Relaxed structures: amorphous SiO2/HfO2 with an oxide layer of 75% Be and 25% Tl

Each slab has the added oxide between SiO2 below and HfO2 above. Learned potentials melted, quenched and relaxed it. DFT then relaxed only its middle, for up to 12 steps.

A slab (Be6Hf24O103Si24Tl2), relaxed in r2SCAN:
159
Lattice="10.5 0 0 0 10.5 0 0 0 28" pbc="T T F"
O 8.038 7.598 5.278
O 9.515 9.741 5.301
O 1.297 8.131 5.364
O 1.598 0.231 5.528
O 1.614 5.299 5.481
O 8.597 4.931 5.664
O 2.584 2.646 5.778
O 6.602 9.758 5.757
Si 8.099 9.102 5.908
Si 0.568 9.525 5.861
O 4.185 0.449 6.239
Si 8.619 6.443 6.242
Si 1.216 6.733 6.204
O 0.085 3.268 6.276
Si 1.607 3.85 6.286
Si 2.69 1.112 6.361
O 10.165 6.702 6.644
Si 9.147 3.828 6.739
O 7.977 2.748 6.905
Si 5.559 10.349 6.897
O 2.138 6.81 7.54
O 8.351 9.051 7.52
O 0.426 9.484 7.488
O 6.371 1.012 7.644
O 7.773 6.522 7.615
O 2.039 4.202 7.804
O 2.243 1.185 7.93
O 9.152 0.88 8.105
Si 7.746 1.691 8.101
O 5.19 9.317 8.129
O 9.245 4.48 8.248
Si 9.56 9.828 8.275
Si 2.451 5.575 8.552
Si 8.066 5.465 8.795
O 4.051 5.562 8.798
O 6.657 4.666 8.875
Si 2.253 0.655 9.438
O 7.501 2.327 9.559
Si 5.237 4.81 9.638
O 3.201 9.882 9.619
Si 4.75 9.485 9.669
O 1.496 5.598 9.802
O 9.305 9.535 9.897
O 4.786 3.322 10.046
O 0.903 0.135 10.079
O 2.64 1.893 10.342
O 8.642 5.967 10.267
O 5.583 0.136 10.441
O 4.79 8.106 10.508
Si 10.047 0.088 10.942
O 9.495 1.6 10.947
O 5.319 5.658 11.033
Si 8.1 2.37 11.054
Si 3.693 2.785 11.115
Si 1.843 5.284 11.342
Si 4.386 6.9 11.492
O 8.445 3.834 11.636
O 2.775 4.003 11.644
O 2.794 6.597 11.626
Si 9.206 5.279 11.676
O 0.344 5.076 11.883
Si 5.669 0.749 11.97
O 7.073 1.594 12.053
O 4.455 1.836 12.186
O 10.209 10.301 12.523
Tl 2.193 9.291 12.723
O 4.789 7.319 13.014
O 5.584 9.994 12.958
O 9.005 6.089 13.065
Be 5.846 8.512 13.192
Be 10.302 0.827 13.724
O 7.117 7.984 13.77
O 3.447 5.15 13.931
Be 4.53 6.169 14.109
O 7.167 4.506 14.167
Be 10.238 6.149 14.17
O 0.827 7.251 14.171
O 9.275 1.847 14.475
O 0.987 0.781 14.722
O 5.969 1.793 14.821
Hf 7.506 6.37 14.771
O 0.985 4.711 15.026
Tl 7.593 10.042 14.963
Hf 7.54 2.921 15.098
Si 2.599 4.828 15.234
O 5.416 6.199 15.338
O 2.405 8.973 15.284
O 9.389 6.109 15.532
Si 1.622 7.61 15.504
Be 1.98 10.431 15.675
O 2.625 6.35 16.072
O 3.324 3.753 16.244
Hf 10.427 1.72 16.264
O 3.212 0.674 16.398
Hf 4.904 1.797 16.521
O 8.958 3.542 16.652
O 6.353 3.458 16.824
O 7.22 7.054 16.787
Hf 10.408 5.028 16.923
O 0.808 7.638 16.962
O 0.93 3.275 17.131
O 0.92 10.468 17.068
O 6.029 0.33 17.166
O 8.885 0.976 17.167
Hf 5.288 6.335 17.328
Be 0.352 9.08 17.747
O 4.186 7.878 17.787
O 9.336 8.96 18.206
Hf 2.642 3.628 18.302
Hf 7.647 3.816 18.33
Hf 7.591 0.119 18.37
Hf 2.545 0.391 18.364
O 3.931 2.063 18.403
O 3.804 5.36 18.364
O 9.076 5.475 18.383
Hf 2.489 7.072 18.36
Hf 8.214 7.367 18.486
O 1.282 5.374 18.68
O 6.538 5.477 18.832
O 6.787 8.788 18.937
O 1.606 8.958 18.897
O 1.436 1.857 18.964
O 7.016 1.989 18.98
O 2.626 0.168 20.528
O 7.877 0.168 20.532
O 2.624 3.668 20.53
O 7.876 3.667 20.534
O 2.627 7.168 20.527
O 7.878 7.166 20.532
O 0.098 0.168 20.721
O 5.349 0.168 20.724
O 0.097 3.668 20.725
O 5.347 3.666 20.724
O 0.098 7.168 20.724
O 5.351 7.167 20.723
Hf 1.212 1.919 21.011
Hf 6.464 1.918 21.017
Hf 1.212 5.419 21.011
Hf 6.463 5.416 21.015
Hf 1.214 8.918 21.009
Hf 6.465 8.917 21.014
Hf 3.877 0.166 22.114
Hf 9.129 0.166 22.115
Hf 3.876 3.665 22.115
Hf 9.127 3.667 22.118
Hf 3.877 7.166 22.111
Hf 9.128 7.167 22.117
O 2.581 1.919 22.486
O 5.023 1.917 22.541
O 7.833 1.919 22.491
O 10.275 1.916 22.538
O 2.58 5.422 22.485
O 5.022 5.415 22.537
O 7.831 5.419 22.49
O 10.274 5.418 22.539
O 2.582 8.921 22.484
O 5.024 8.916 22.537
O 7.832 8.92 22.489
O 10.275 8.918 22.537

A slab (Be6Hf24O103Si24Tl2), relaxed in r2SCAN:
159
Lattice="10.5 0 0 0 10.5 0 0 0 28" pbc="T T F"
O 6.117 7.909 5.249
O 3.55 8.438 5.187
O 8.722 7.001 5.42
O 0.806 8.001 5.382
O 2.307 5.9 5.629
O 5.354 0.035 5.846
Si 2.321 7.546 5.809
O 6.654 5.325 5.89
Si 4.986 8.916 5.874
Si 7.18 6.887 5.979
O 6.625 2.439 6.251
Si 10.06 7.42 6.286
O 7.717 10.283 6.715
Si 6.469 0.862 6.771
O 0.992 3.598 6.822
Si 6.401 3.985 6.832
Si 1.484 5.181 6.877
O 0.138 6.085 7.047
O 9.618 8.591 7.338
O 4.889 4.062 7.402
O 2.421 7.739 7.424
O 7.299 7.582 7.465
O 4.834 8.659 7.48
Si 8.091 9.01 7.702
O 7.447 4.266 8.031
O 2.571 5.163 8.103
Si 1.266 2.675 8.157
O 0.709 1.144 8.27
O 2.889 2.609 8.348
Si 3.432 8.661 8.274
O 2.777 10.134 8.267
O 6.251 1.048 8.396
Si 3.678 4.028 8.468
Si 1.515 0.103 9.21
O 7.76 9.488 9.201
O 0.699 3.574 9.422
Si 7.448 4.75 9.589
Si 6.838 0.222 9.697
O 3.526 7.945 9.706
O 0.756 9.313 9.829
O 8.811 5.543 9.907
O 4.256 4.226 9.971
O 6.272 5.725 10.178
O 1.763 1.152 10.401
O 2.044 5.712 10.382
O 7.186 3.426 10.491
O 5.536 10.225 10.521
O 7.805 1.015 10.745
Si 1.312 4.303 10.747
Si 2.882 6.995 10.847
Si 5.034 5.151 11.066
Si 9.472 5.993 11.322
O 9.896 7.54 11.259
Si 0.556 8.694 11.346
Si 7.594 2.359 11.623
O 2.24 3.283 11.574
O 4.173 6.404 11.634
Si 2.593 1.62 11.673
O 4.283 1.835 11.682
O 0.122 4.902 11.66
Si 4.692 0.153 11.828
O 1.909 7.869 11.782
O 3.137 10.32 11.866
O 0.265 9.815 12.413
O 8.828 2.973 12.452
O 5.386 4.341 12.469
O 8.484 5.656 12.584
O 6.47 2.044 12.777
Be 4.982 2.762 12.809
O 1.831 1.49 13.188
O 5.414 10.263 13.204
Be 0.44 0.528 13.256
Si 8.795 4.28 13.444
Be 6.406 0.785 13.773
Be 6.02 4.725 13.885
O 4.118 2.591 14.182
O 10.057 1.01 14.316
Tl 3.095 8.994 14.299
O 7.435 4.243 14.389
O 10.028 4.241 14.424
Si 2.596 2.088 14.546
O 7.211 0.596 15.003
O 2.069 3.506 15.203
O 5.34 5.128 15.169
Tl 7.114 8.554 15.311
O 2.512 0.875 15.593
Hf 8.934 1.064 15.814
Hf 3.868 4.145 16.128
Hf 0.338 4.386 16.219
O 1.28 6.09 16.244
Hf 7.113 4.47 16.515
O 8.985 5.392 16.705
O 0.182 2.177 16.856
O 8.228 2.727 16.929
O 5.488 3.238 16.944
O 9.143 9.899 16.857
O 3.735 8.717 17.003
O 3.576 5.703 17.318
Hf 1.781 0.946 17.544
Hf 2.071 7.526 17.465
O 1.239 9.459 17.466
O 3.01 2.77 17.605
O 6.588 6.107 17.658
O 6.583 9.149 17.678
Be 7.036 0.004 18.323
O 0.187 4.274 18.362
Be 6.904 7.74 18.374
O 5.692 0.678 18.61
Hf 9.492 2.527 18.631
O 0.293 7.41 18.557
Hf 4.618 9.333 18.646
Hf 9.944 9.432 18.614
Hf 4.631 2.351 18.704
Hf 9.373 5.894 18.654
Hf 4.848 6.009 18.836
O 3.17 0.58 19.046
O 0.298 0.823 18.971
O 8.262 0.581 19.075
O 8.326 7.697 19.071
O 8.252 4.16 19.189
O 3.098 7.553 19.195
O 5.134 4.144 19.324
O 5.683 7.737 19.389
O 4.174 2.405 20.804
O 9.423 2.402 20.803
O 4.175 5.894 20.803
O 9.423 5.899 20.802
O 4.177 9.395 20.798
O 9.429 9.397 20.802
O 1.644 2.398 20.993
O 6.894 2.399 20.997
O 1.645 5.897 20.994
O 6.895 5.897 20.999
O 1.649 9.398 21.001
O 6.9 9.396 20.991
Hf 2.761 0.649 21.283
Hf 8.012 0.649 21.279
Hf 2.764 4.148 21.285
Hf 8.013 4.148 21.285
Hf 2.764 7.646 21.281
Hf 8.015 7.647 21.284
Hf 0.175 2.398 22.387
Hf 5.426 2.398 22.39
Hf 0.177 5.897 22.388
Hf 5.426 5.896 22.39
Hf 0.176 9.396 22.39
Hf 5.429 9.395 22.383
O 1.32 0.649 22.812
O 4.129 0.65 22.754
O 6.571 0.645 22.804
O 9.377 0.651 22.755
O 1.324 4.145 22.811
O 6.574 4.144 22.814
O 4.13 4.155 22.763
O 9.381 4.155 22.761
O 1.326 7.645 22.811
O 4.133 7.648 22.753
O 6.576 7.649 22.811
O 9.383 7.649 22.76

A slab (Be6Hf24O103Si24Tl2), relaxed in r2SCAN:
159
Lattice="10.5 0 0 0 10.5 0 0 0 28" pbc="T T F"
O 10.174 3.996 5.275
O 0.719 6.55 5.343
O 10.313 9.225 5.435
O 7.575 3.194 5.576
O 9.475 1.37 5.666
O 2.319 4.42 5.653
O 6.128 1.006 5.753
O 4.923 3.544 5.927
Si 0.816 5 5.907
Si 9.132 2.937 5.983
Si 0.765 8.012 6.046
O 2.261 8.677 6.106
O 4.152 6.164 6.195
Si 10.264 0.127 6.319
Si 6.217 2.586 6.254
O 5.412 8.695 6.329
Si 3.755 4.588 6.426
O 3.888 0.28 6.506
O 1.303 0.606 6.535
Si 5.433 10.312 6.647
Si 2.505 10.096 6.908
Si 4.936 7.294 7.072
O 0.504 5.069 7.505
O 6.242 6.45 7.519
O 9.269 3.171 7.587
O 0.287 7.834 7.59
O 9.679 10.195 7.782
O 6.409 2.52 7.879
O 8.171 8.088 7.94
O 3.454 4.271 7.99
O 6.099 10.469 8.13
Si 9.619 8.668 8.34
Si 9.75 4.507 8.372
O 4.032 7.667 8.376
O 8.523 5.543 8.498
Si 7.463 6.754 8.512
O 2.544 9.824 8.5
Si 6.594 1.3 8.94
Si 3.315 8.707 9.395
Si 3.136 4.063 9.513
O 7.992 1.026 9.619
O 2.056 2.869 9.799
O 10.151 4.098 9.882
O 9.74 8.522 9.934
O 6.94 6.97 10
O 5.585 1.696 10.181
O 4.495 4.087 10.304
O 2.322 7.786 10.254
O 2.045 5.131 10.37
O 4.271 9.427 10.497
Si 0.974 3.732 10.676
Be 8.138 0.199 10.862
O 6.902 9.521 11.1
Si 5.14 2.872 11.191
Be 9.799 7.65 11.195
Si 1.934 6.615 11.267
Si 7.162 7.828 11.332
O 0.429 6.747 11.689
Si 5.32 9.286 11.715
O 9.041 0.464 12.023
O 6.313 3.65 12.017
O 8.517 7.554 12.082
O 5.716 7.729 12.086
O 4.033 2.313 12.191
O 0.79 3.382 12.192
O 2.986 6.446 12.455
O 4.955 10.031 13.074
Si 9.137 0.897 13.538
Si 6.114 4.126 13.568
Be 4.222 2.108 13.655
O 4.92 5.199 13.802
O 8.327 2.319 13.937
Si 3.398 5.81 13.916
Tl 2.113 9.685 13.875
O 0.186 1.15 13.998
Hf 1.19 2.977 14.111
O 7.485 4.688 14.195
O 5.553 2.722 14.313
Be 8.692 3.772 14.331
O 2.395 4.586 14.26
O 2.941 1.825 14.487
Be 5.388 9.525 14.497
O 8.172 10.475 14.501
Tl 8.325 7.45 14.804
O 10.098 3.85 15.043
O 3.392 7.015 14.983
O 5.781 8.192 15.116
Hf 6.938 1.39 15.314
O 5.267 0.255 15.475
Be 2.959 2.154 15.949
O 1.596 2.588 16.531
Hf 4.715 7.379 16.518
O 6.737 2.93 16.747
O 3.508 9.118 16.997
O 7.181 0.473 17.109
O 9.447 1.833 17.133
O 4.014 2.156 17.098
Hf 10.179 3.762 17.146
O 9.118 5.408 17.054
O 3.643 5.519 17.102
O 6.159 5.9 17.251
O 9.397 9.487 17.285
Hf 5.126 4.089 17.506
Hf 5.051 0.04 17.558
Si 9.947 0.402 17.774
O 5.935 8.707 17.815
O 1.016 0.386 18.228
O 1.217 7.381 18.195
Hf 2.424 2.257 18.494
O 1.146 4.1 18.49
Hf 7.779 5.564 18.471
Hf 7.702 9.289 18.524
Hf 7.472 2.109 18.56
Hf 2.341 5.801 18.591
Hf 2.267 9.001 18.567
O 8.905 3.745 18.948
O 3.482 0.427 18.984
O 3.653 3.846 19.04
O 6.353 3.909 19.003
O 8.4 7.426 18.998
O 8.946 0.528 19.121
O 3.606 7.446 19.083
O 6.191 0.585 19.183
O 2.438 2.188 20.69
O 7.689 2.19 20.695
O 2.429 5.674 20.693
O 7.679 5.674 20.695
O 2.436 9.178 20.692
O 7.688 9.178 20.693
O 4.963 2.183 20.887
O 10.212 2.18 20.885
O 4.955 5.682 20.894
O 10.206 5.676 20.889
O 4.958 9.179 20.888
O 10.212 9.175 20.881
Hf 3.848 0.432 21.176
Hf 9.099 0.427 21.175
Hf 3.842 3.931 21.18
Hf 9.089 3.927 21.18
Hf 3.842 7.429 21.18
Hf 9.094 7.425 21.177
Hf 1.179 2.179 22.273
Hf 6.431 2.182 22.277
Hf 1.175 5.675 22.277
Hf 6.426 5.68 22.28
Hf 1.178 9.175 22.273
Hf 6.428 9.179 22.274
O 2.47 0.431 22.641
O 7.722 0.432 22.641
O 2.466 7.427 22.648
O 7.718 7.427 22.646
O 0.031 0.425 22.7
O 5.282 0.431 22.703
O 0.024 3.926 22.706
O 2.466 3.928 22.651
O 5.275 3.931 22.709
O 7.716 3.931 22.656
O 0.027 7.428 22.705
O 5.277 7.434 22.71

A slab (Be6Hf24O103Si24Tl2), relaxed in r2SCAN:
159
Lattice="10.5 0 0 0 10.5 0 0 0 28" pbc="T T F"
O 3.506 0.895 5.165
O 6.03 0.002 5.292
O 0.724 1.404 5.315
O 8.492 1.073 5.393
O 3.828 8.836 5.604
Si 4.524 10.298 5.828
Si 2.151 1.126 6.048
Si 7.138 0.727 6.238
Si 9.848 1.529 6.172
O 7.426 4.479 6.221
O 1.508 7.546 6.165
O 4.62 3.964 6.277
O 1.972 4.996 6.374
O 9.909 5.659 6.455
O 9.697 3.078 6.579
Si 2.565 8.672 6.648
O 6.497 2.115 6.808
Si 0.924 6.165 6.839
O 1.912 10.171 6.77
O 2.488 2.455 6.944
Si 6.124 3.7 6.88
Si 3.104 3.962 6.944
Si 8.919 4.444 6.927
O 7.571 10.186 7.421
O 4.598 0.019 7.466
O 9.974 0.565 7.486
O 3.237 8.404 8.123
Si 8.942 10.105 8.304
O 6.092 4.233 8.423
O 3.309 4.565 8.41
O 0.801 6.593 8.409
O 8.658 4.427 8.546
O 9.435 8.549 8.538
Si 4.135 9.627 8.751
Si 4.718 4.505 9.299
Si 10.311 7.468 9.354
O 5.451 8.895 9.411
O 8.677 0.327 9.758
O 3.418 10.478 9.941
Si 8.794 4.944 10.048
O 9.215 6.513 10.007
O 4.527 5.779 10.313
O 0.694 8.217 10.469
Tl 1.593 2.796 10.56
O 4.561 3.43 10.552
O 7.287 4.862 10.615
Si 5.844 8.628 10.98
O 9.852 4.243 11.053
Si 8.3 0.121 11.361
O 6.508 7.247 11.432
O 6.986 9.692 11.386
Si 4.396 4.724 11.61
Si 3.47 10.172 11.588
O 4.414 8.833 11.75
Si 6.997 5.794 11.913
Si 0.55 9.011 11.874
O 9.703 9.928 11.917
O 1.893 9.932 12.011
O 2.95 4.586 12.282
O 7.971 1.34 12.369
Be 9.687 5.035 12.393
O 4.167 0.797 12.479
O 5.664 5.053 12.576
O 8.399 5.812 12.694
O 0.434 7.98 13.1
Be 1.941 4.972 13.316
O 0.401 5.196 13.364
Be 7.034 1.58 13.613
Be 4.804 0.188 13.783
Tl 10.193 1.171 14.17
O 6.233 0.445 14.357
O 6.989 2.925 14.478
O 3.841 9.809 14.568
O 2.372 5.476 14.717
Hf 0.379 6.791 14.658
O 7.47 5.46 15.004
O 4.916 4.681 15.086
Si 6.489 4.22 15.24
O 8.988 7.586 15.304
O 6.106 7.711 15.27
O 1.743 8.274 15.363
Si 2.624 9.701 15.526
Si 7.486 6.949 15.594
Be 6.991 10.268 15.562
O 8.546 10.226 15.651
O 1.692 0.48 15.838
Si 3.549 5.188 15.758
Be 9.306 9.01 16.049
O 10.438 2.475 16.595
O 0.541 6.246 16.701
O 3.607 6.5 16.771
O 3.255 4 16.903
O 6.564 3.963 16.913
O 3.314 9.142 17.043
O 6.367 9.606 16.97
O 3.631 1.365 17.232
O 6.936 1.524 17.239
O 9.017 4.707 17.216
O 7.239 6.892 17.235
Hf 5.345 7.838 17.228
O 10.439 8.917 17.15
Hf 1.749 2.245 17.288
Hf 8.607 2.714 17.343
Hf 1.657 7.761 17.439
Hf 5.224 2.42 17.661
O 8.952 1.048 18.543
Hf 10.452 5.234 18.556
O 1.555 0.902 18.697
Hf 3.525 5.193 18.737
Hf 7.349 5.361 18.65
O 5.278 6.213 18.658
Hf 10.324 10.136 18.746
Hf 3.51 10.377 18.736
Hf 7.07 10.444 18.653
O 1.538 3.677 18.886
O 1.823 6.297 18.874
O 5.257 0.977 19.087
O 4.918 3.663 19.146
O 1.692 8.943 19.137
O 5.04 8.902 19.06
O 8.43 3.55 19.184
O 8.573 9.116 19.172
O 8.931 6.282 19.25
O 3.378 4.83 20.783
O 6.883 4.829 20.779
O 10.393 4.829 20.783
O 3.387 10.078 20.791
O 6.89 10.079 20.792
O 10.392 10.081 20.787
O 3.39 2.302 20.983
O 6.894 2.304 20.981
O 10.392 2.303 20.985
O 3.385 7.554 20.984
O 6.887 7.553 20.975
O 10.386 7.554 20.978
Hf 1.64 3.42 21.271
Hf 5.14 3.419 21.265
Hf 8.643 3.418 21.268
Hf 1.636 8.671 21.271
Hf 5.137 8.671 21.275
Hf 8.638 8.671 21.271
Hf 3.391 0.833 22.374
Hf 6.893 0.836 22.374
Hf 10.392 0.832 22.375
Hf 3.383 6.081 22.368
Hf 6.885 6.083 22.364
Hf 10.386 6.085 22.368
O 1.637 4.791 22.745
O 5.133 4.79 22.734
O 8.636 4.793 22.735
O 1.639 10.04 22.746
O 5.14 10.041 22.748
O 8.645 10.04 22.744
O 1.643 1.983 22.802
O 5.144 1.983 22.794
O 8.641 1.984 22.801
O 1.632 7.233 22.798
O 5.138 7.23 22.796
O 8.633 7.233 22.795

A slab (Be6Hf24O103Si24Tl2), relaxed in r2SCAN:
159
Lattice="10.5 0 0 0 10.5 0 0 0 28" pbc="T T F"
O 4.682 3.587 5.385
O 3.889 1.062 5.47
O 7.399 4.626 5.497
O 5.248 6.187 5.463
O 4.439 8.883 5.56
O 2.062 2.992 5.822
O 0.279 1.008 5.902
Si 5.783 4.693 5.881
Si 3.622 2.554 6.109
O 9.86 3.636 6.074
O 9.553 6.292 6.231
O 8.658 9.953 6.158
Si 5.192 7.603 6.258
Si 4.602 10.347 6.267
O 6.201 0.14 6.434
Si 0.587 2.57 6.394
Si 8.778 4.847 6.398
O 6.732 8.081 6.535
O 0.325 8.695 6.669
Si 10.162 10.208 6.699
Si 7.301 9.563 6.937
Si 10.303 7.266 7.323
O 5.727 4.439 7.473
O 4.367 7.405 7.628
O 3.867 2.398 7.728
O 4.069 10.345 7.812
O 8.222 4.952 7.944
O 1.017 6.368 7.939
O 0.714 2.523 8.01
O 10.142 0.188 8.253
O 7.586 9.566 8.54
Si 6.739 4.906 8.631
O 9.318 7.638 8.567
Si 4.22 1.172 8.754
Si 10.347 1.604 9.021
Si 4.479 6.776 9.101
O 5.719 1.389 9.318
O 9.006 2.444 9.297
O 5.929 6.118 9.283
O 3.156 5.904 9.424
Si 1.555 6.285 9.476
Si 8.415 8.55 9.557
O 6.946 3.944 9.888
O 3.172 1.015 9.981
O 0.638 5.071 10.073
O 4.559 8.039 10.132
O 1.291 7.555 10.409
O 0.357 1.063 10.502
Si 8.187 3.138 10.497
O 7.616 7.61 10.588
O 9.457 9.323 10.582
Si 6.162 1.12 10.86
O 6.274 10.013 11.049
O 7.452 1.949 11.312
O 9.123 4.099 11.424
Si 5.118 8.88 11.372
Si 10.386 5.159 11.493
Be 0.262 7.928 11.451
Si 10.219 10.436 11.511
Si 3.526 0.807 11.551
O 4.925 1.607 11.782
O 9.786 6.638 11.941
O 3.832 9.753 11.923
Hf 7.412 6.832 12.447
O 0.615 9.326 12.394
O 9.276 0.733 12.542
O 2.43 1.433 12.546
O 1.007 4.658 12.532
O 5.753 7.951 12.53
O 6.496 5.111 12.59
Si 2.852 2.049 14.007
O 4.263 2.813 14.006
Hf 5.217 4.561 13.999
Si 1.64 4.719 14.024
O 3.154 5.383 13.971
O 8.371 9.283 14.008
Si 8.817 0.344 14.075
Tl 9.006 3.735 14.375
Be 3.723 6.815 14.443
O 1.736 3.139 14.452
O 7.935 6.847 14.482
O 2.843 8.051 14.479
Hf 1.326 9.23 14.543
O 7.642 1.336 14.628
Be 8.969 8.031 14.682
O 10.331 0.492 14.782
O 5.256 6.455 14.771
O 0.545 5.489 14.896
Tl 5.788 9.384 14.91
O 2.93 0.759 14.988
O 10.443 7.973 15.201
O 6.412 3.757 15.409
Be 6.511 2.088 15.476
Hf 6.845 6.218 16.297
O 5.601 1.208 16.526
O 1.525 9.865 16.519
O 8.784 5.404 16.697
O 8.762 10.2 16.654
Hf 10.391 0.84 16.829
O 2.085 4.895 16.767
Hf 0.376 6.222 16.77
Hf 3.459 0.947 17.01
O 4.919 5.599 17.04
O 9.528 2.588 17.119
O 7.222 7.86 17.177
O 1.639 1.898 17.311
Be 3.273 5.895 17.426
O 2.281 7.196 17.464
Be 6.59 1.197 17.819
O 3.833 2.666 17.994
O 10.252 7.816 17.984
O 6.926 2.708 18.13
Hf 1.917 3.653 18.247
Hf 8.639 3.977 18.178
Hf 8.479 9.083 18.168
Hf 5.303 4.043 18.261
Hf 1.569 8.87 18.269
O 3.253 10.223 18.533
O 0.091 4.865 18.554
O 6.992 5.22 18.622
O 7.072 0.018 18.695
O 10.474 10.35 18.675
O 3.419 5.049 18.811
O 1.716 3.905 20.341
O 5.215 3.904 20.341
O 8.71 3.906 20.344
O 1.726 9.155 20.337
O 5.227 9.154 20.342
O 8.721 9.156 20.338
O 1.718 1.184 20.531
O 5.22 1.183 20.538
O 8.718 1.187 20.535
O 1.719 6.433 20.535
O 5.222 6.434 20.537
O 8.72 6.434 20.536
Hf 3.469 0.07 20.821
Hf 6.97 0.07 20.824
Hf 10.468 0.071 20.817
Hf 3.469 5.32 20.822
Hf 6.969 5.319 20.825
Hf 10.468 5.32 20.824
Hf 1.716 2.655 21.924
Hf 5.216 2.658 21.927
Hf 8.716 2.656 21.928
Hf 1.722 7.908 21.923
Hf 5.224 7.907 21.928
Hf 8.722 7.907 21.925
O 3.463 1.512 22.347
O 10.468 1.509 22.348
O 3.464 3.955 22.299
O 6.959 3.952 22.302
O 10.461 3.952 22.298
O 3.471 6.764 22.347
O 3.474 9.206 22.299
O 6.975 9.203 22.3
O 10.472 9.203 22.29
O 6.967 1.509 22.352
O 6.973 6.76 22.353
O 10.473 6.761 22.351

A slab (Be6Hf24O103Si24Tl2), relaxed in r2SCAN:
159
Lattice="10.5 0 0 0 10.5 0 0 0 28" pbc="T T F"
O 6.951 3.549 5.239
O 6.337 0.711 5.309
O 4.456 2.57 5.61
O 8.089 6.135 5.565
O 9.718 8.455 5.622
Si 6.037 2.273 5.751
O 7.079 8.586 5.791
O 1.895 8.942 5.773
O 0.237 0.528 5.916
O 2.039 2.406 6.246
Si 7.242 4.876 6.212
Si 8.378 7.651 6.157
Si 0.393 9.435 6.215
Si 6.135 9.835 6.23
O 3.613 6.975 6.301
O 4.548 9.423 6.281
O 5.799 5.492 6.605
Si 3.227 8.515 6.628
O 9.952 2.892 6.737
Si 0.662 1.818 6.822
Si 3.451 2.865 6.865
O 3.433 4.455 7.148
Si 4.321 5.8 7.171
O 6.229 2.314 7.348
O 8.01 4.345 7.556
O 8.595 7.397 7.744
O 6.647 10.227 7.728
O 0.296 9.447 7.828
Si 8.977 3.139 8.02
O 2.76 8.645 8.202
Si 6.831 1.205 8.349
O 3.767 2.085 8.283
O 0.946 1.65 8.433
O 8.358 1.677 8.451
O 4.397 6.359 8.668
Si 1.286 8.733 8.89
Si 9.394 7.153 9.13
O 0.512 7.299 9.066
O 9.84 3.448 9.367
Si 0.641 2.585 9.703
O 6.087 0.819 9.788
Si 3.378 2.613 9.796
O 1.98 3.477 9.829
O 9.015 5.714 9.784
Si 5.071 6.911 10.051
O 6.522 6.262 10.183
O 5.284 8.568 10.169
O 8.605 7.966 10.338
O 1.442 9.561 10.268
O 3.058 1.203 10.53
O 4.437 3.591 10.528
Si 7.985 6.474 10.823
Si 5.803 10.029 10.789
O 0.503 1.526 10.938
Si 1.743 0.442 11.079
O 4.177 6.216 11.247
Si 4.19 4.626 11.807
O 7.052 10.055 11.897
O 4.732 10.345 12.03
O 8.063 6.047 12.322
O 1.951 0.043 12.618
O 2.844 4.308 12.59
O 5.509 4.452 12.765
Tl 9.098 2.729 13.074
Si 5.988 10.378 13.152
Tl 3.337 8.254 13.342
Be 8.892 6.254 13.535
O 1.234 2.349 13.741
Be 2.006 3.7 13.706
O 10.004 5.285 13.92
Si 1.421 0.772 14.01
O 6.107 1.226 13.98
O 5.792 9.014 14.023
O 0.044 10.409 14.26
Si 5.668 4.657 14.376
O 8.594 7.497 14.441
O 5.979 6.22 14.666
O 1.767 4.645 15.033
O 6.822 3.646 15.085
O 4.344 4.012 15.053
O 2.44 0.394 15.197
Be 6.075 2.166 15.164
Si 0.301 5.417 15.309
Hf 6.775 7.923 15.342
Hf 9.714 8.957 15.28
O 8.01 9.983 15.332
Be 3.249 4.862 15.639
O 0.702 6.978 15.702
O 9.684 4.894 16.473
O 3.81 5.985 16.583
O 5.878 1.702 16.672
O 5.841 9.072 16.823
O 0.408 9.227 16.899
O 0.821 1.829 16.999
O 8.433 1.961 16.978
Hf 7.353 0.149 17.14
Hf 7.741 3.877 17.106
O 8.264 8.319 17.081
O 3.12 8.929 17.093
Hf 1.956 0.194 17.159
O 6.863 5.801 17.187
Hf 2.249 7.159 17.28
O 1.602 5.222 17.561
Be 7.584 7.042 18.044
Be 2.195 3.963 18.192
O 3.609 0.542 18.318
O 3.71 3.704 18.27
Hf 5.029 5.621 18.303
Hf 10.025 1.847 18.444
Hf 4.695 9.028 18.447
O 8.837 0.042 18.532
Hf 4.914 2.043 18.452
Hf 10.294 5.315 18.514
Hf 9.826 8.748 18.577
O 6.27 3.711 18.694
O 8.989 3.766 18.679
O 8.955 6.836 18.795
O 3.749 7.153 18.781
O 6.125 0.212 18.909
O 0.938 7.311 18.879
O 6.253 7.333 18.945
O 0.867 0.128 18.989
O 0.997 3.501 19.043
O 5.041 1.931 20.599
O 10.292 1.931 20.593
O 5.041 5.431 20.6
O 10.292 5.432 20.594
O 5.042 8.93 20.599
O 10.293 8.93 20.595
O 2.319 1.926 20.795
O 7.567 1.926 20.795
O 2.319 5.426 20.793
O 7.568 5.427 20.794
O 2.321 8.926 20.791
O 7.57 8.925 20.795
Hf 1.207 0.176 21.078
Hf 6.456 0.175 21.084
Hf 1.207 3.676 21.078
Hf 6.455 3.676 21.083
Hf 1.207 7.176 21.077
Hf 6.456 7.176 21.083
Hf 3.792 1.925 22.184
Hf 9.044 1.925 22.179
Hf 3.791 5.425 22.183
Hf 9.043 5.426 22.18
Hf 3.792 8.924 22.182
Hf 9.044 8.924 22.181
O 10.339 3.677 22.55
O 2.647 0.175 22.606
O 5.088 0.178 22.556
O 7.899 0.175 22.607
O 10.339 0.18 22.551
O 2.647 3.677 22.605
O 5.088 3.678 22.557
O 7.899 3.676 22.605
O 2.646 7.176 22.605
O 5.087 7.179 22.557
O 7.899 7.175 22.608
O 10.34 7.179 22.552
